Relaxed structures from a DFT study of a free-standing (100) film of 8 cation layers cut from tetragonal (P42/nmc) ZrO2; indexed on a 3.6 × 3.6 × 5.2 Å cell, with 1 HF taken up on each face per 37 Å² cell

They can include metastable forms, forms that only their symmetry keeps from distorting, and reference structures, such as a clean host or a free molecule. Many lattices were held, and may come from another functional. Learned potentials proposed many of the starting structures, and made any amorphous part.

A film (2 F, 2 H, 32 O and 16 Zr atoms), relaxed in r2SCAN+rVV10:
52
Lattice="5.2038 0 0 0 7.1895 0 0 0 30.3" pbc="T T F"
F 2.516 0.185 7.016
H 4.43 2.041 7.873
O 3.942 2.19 8.689
O 1.054 5.295 8.75
O 3.548 5.319 8.869
Zr 2.21 7.012 8.892
O 1.326 1.783 8.996
Zr 2.251 3.624 9.136
Zr 4.85 5.387 10.397
O 3.491 0.147 10.518
Zr 5.055 1.764 10.576
O 0.847 7.077 10.632
O 3.468 3.523 10.731
O 0.852 3.668 10.715
O 1.445 1.772 12.357
O 4.123 5.474 12.369
Zr 2.553 0.002 12.487
O 4.064 1.752 12.467
Zr 2.475 3.58 12.568
O 1.57 5.403 12.617
Zr 5.15 1.771 14.198
O 0.979 3.553 14.219
Zr 5.177 5.418 14.162
O 1.023 0.038 14.269
O 3.618 3.628 14.256
O 3.608 7.165 14.258
O 4.181 1.767 16.044
O 1.573 5.359 16.031
O 4.191 5.42 16.04
O 1.617 1.843 16.08
Zr 2.65 3.627 16.102
Zr 2.622 7.168 16.137
Zr 0.122 1.817 17.731
O 1.025 7.183 17.682
O 3.736 3.644 17.832
Zr 0.042 5.395 17.812
O 1.151 3.624 17.942
O 3.675 7.11 17.93
O 1.744 1.729 19.585
O 4.332 1.873 19.568
Zr 2.744 3.633 19.724
O 1.749 5.509 19.668
O 4.308 5.249 19.782
Zr 2.949 0.009 19.902
Zr 0.345 1.772 21.163
O 1.27 3.613 21.304
O 4.251 0.077 21.431
Zr 0.386 5.573 21.408
O 1.541 0.101 21.549
O 3.858 3.207 21.611
H 3.366 3.352 22.425
F 0.081 5.211 23.284

A film (2 F, 2 H, 32 O and 16 Zr atoms), relaxed in r2SCAN+rVV10:
52
Lattice="5.2038 0 0 0 7.1895 0 0 0 30.4" pbc="T T F"
F 2.64 3.793 7.024
H 4.504 5.651 7.879
O 4.024 5.811 8.697
O 1.136 1.72 8.752
O 3.628 1.725 8.883
Zr 2.295 3.426 8.891
O 1.403 5.373 9.014
Zr 2.331 0.034 9.139
Zr 4.929 1.799 10.411
O 3.582 3.755 10.507
Zr 5.137 5.365 10.607
O 0.929 0.089 10.706
O 0.952 3.477 10.677
O 3.55 7.114 10.741
O 1.501 5.397 12.335
O 4.171 1.901 12.364
Zr 2.584 3.596 12.455
O 4.116 5.323 12.487
Zr 2.542 7.181 12.561
O 1.612 1.788 12.651
O 3.664 0.055 14.229
Zr 0.005 1.803 14.194
O 1.06 3.652 14.195
Zr 5.178 5.394 14.246
O 3.678 3.546 14.268
O 1.061 7.137 14.304
O 1.542 1.861 16.003
Zr 2.618 3.583 16.005
O 4.14 5.495 16.029
Zr 2.599 0.003 16.124
O 4.15 1.7 16.068
O 1.548 5.32 16.111
O 0.967 0.018 17.558
O 3.737 3.626 17.722
Zr 0.01 1.791 17.832
Zr 0.028 5.399 17.829
O 1.113 3.575 17.963
O 3.684 7.149 17.994
O 1.635 1.629 19.523
Zr 2.581 3.589 19.508
O 1.619 5.565 19.493
O 4.196 2.069 19.763
O 4.198 5.07 19.826
Zr 2.894 0.002 19.909
O 1.372 3.611 21.207
Zr 0.364 1.683 21.349
Zr 0.4 5.512 21.345
O 4.33 7.175 21.276
O 1.604 7.169 21.602
O 4.661 2.374 22.902
F 4.96 5.034 23.115
H 4.666 3.215 23.376

A film (2 F, 2 H, 32 O and 16 Zr atoms), relaxed in r2SCAN+rVV10:
52
Lattice="5.2038 0 0 0 7.1895 0 0 0 30.6" pbc="T T F"
H 3.326 5.853 6.992
F 3.014 4.027 7.18
O 3.342 6.68 7.491
O 1.235 1.941 8.748
Zr 2.459 0.23 9.037
Zr 2.471 3.583 8.987
O 3.714 1.878 9.075
O 1.46 5.458 9.195
O 3.968 4.06 10.362
Zr 5.14 1.932 10.451
O 3.852 7.011 10.671
O 1.202 0.317 10.826
O 1.332 3.46 10.927
Zr 0.246 5.497 10.852
O 4.206 2.08 12.292
O 1.705 5.548 12.315
Zr 2.812 0.061 12.537
Zr 2.744 3.671 12.566
O 4.237 5.24 12.706
O 1.759 1.766 12.954
O 4.135 0.196 14.128
Zr 0.18 1.834 14.241
O 1.391 3.869 14.192
O 3.97 3.415 14.548
Zr 0.018 5.46 14.52
O 1.448 6.988 14.539
O 1.145 2.002 16.065
Zr 2.575 3.529 16.084
O 3.827 5.573 16.056
O 1.202 5.119 16.411
Zr 2.415 7.155 16.363
O 3.661 1.603 16.478
O 0.834 0.033 17.649
O 3.561 3.75 17.898
Zr 5.054 5.317 18.037
Zr 4.987 1.738 18.067
O 0.89 3.441 18.288
O 3.592 6.908 18.311
O 1.263 5.529 19.676
O 1.394 1.482 19.776
Zr 2.349 3.492 19.752
O 3.947 1.978 19.931
O 3.832 4.929 20.242
Zr 2.659 7.056 20.152
O 1.136 3.531 21.408
O 4.086 7.11 21.527
Zr 0.136 1.57 21.565
Zr 0.125 5.406 21.617
O 1.36 7.048 21.854
O 4.454 2.311 23.108
F 4.789 4.963 23.425
H 4.469 3.138 23.608
